Relaxed structures: Fm-3m Ni(100) on Fm-3m LiF(100)

5 cells of Ni(100) on 4 of LiF(100), with [031] along [011]; the film is strained by +2.3% and +2.3% in the plane and −2.5% along its normal. The learned potential PET-MAD placed the film on the substrate, for up to three pairs of terminations. DFT then relaxed up to 6 Å on each side of the interface, with the rest of the substrate held and the rest of the film rigid, and the same atoms of each slab alone.

The strained slab of Fm-3m Ni(100) alone (Ni35), relaxed in r2SCAN+rVV10:
35
Lattice="5.6093 0 0 0 5.6093 0 0 0 24" pbc="T T F"
Ni 4.952 0.304 6.992
Ni 1.586 1.426 6.992
Ni 3.83 2.548 6.992
Ni 0.464 3.67 6.992
Ni 2.708 4.791 6.992
Ni 3.269 0.865 8.608
Ni 5.512 1.987 8.608
Ni 2.147 3.108 8.608
Ni 4.391 4.23 8.608
Ni 1.025 5.352 8.608
Ni 4.952 0.304 10.315
Ni 1.586 1.426 10.315
Ni 3.83 2.548 10.315
Ni 0.464 3.67 10.315
Ni 2.708 4.791 10.315
Ni 3.269 0.865 12
Ni 5.512 1.987 12
Ni 2.147 3.109 12
Ni 4.391 4.23 12
Ni 1.025 5.352 12
Ni 4.952 0.304 13.691
Ni 1.586 1.426 13.691
Ni 3.83 2.548 13.691
Ni 0.464 3.67 13.691
Ni 2.708 4.791 13.691
Ni 3.269 0.865 15.382
Ni 5.512 1.987 15.382
Ni 2.147 3.109 15.382
Ni 4.391 4.23 15.382
Ni 1.025 5.352 15.382
Ni 4.952 0.304 17.074
Ni 1.586 1.426 17.074
Ni 3.83 2.548 17.074
Ni 0.464 3.67 17.074
Ni 2.708 4.791 17.074
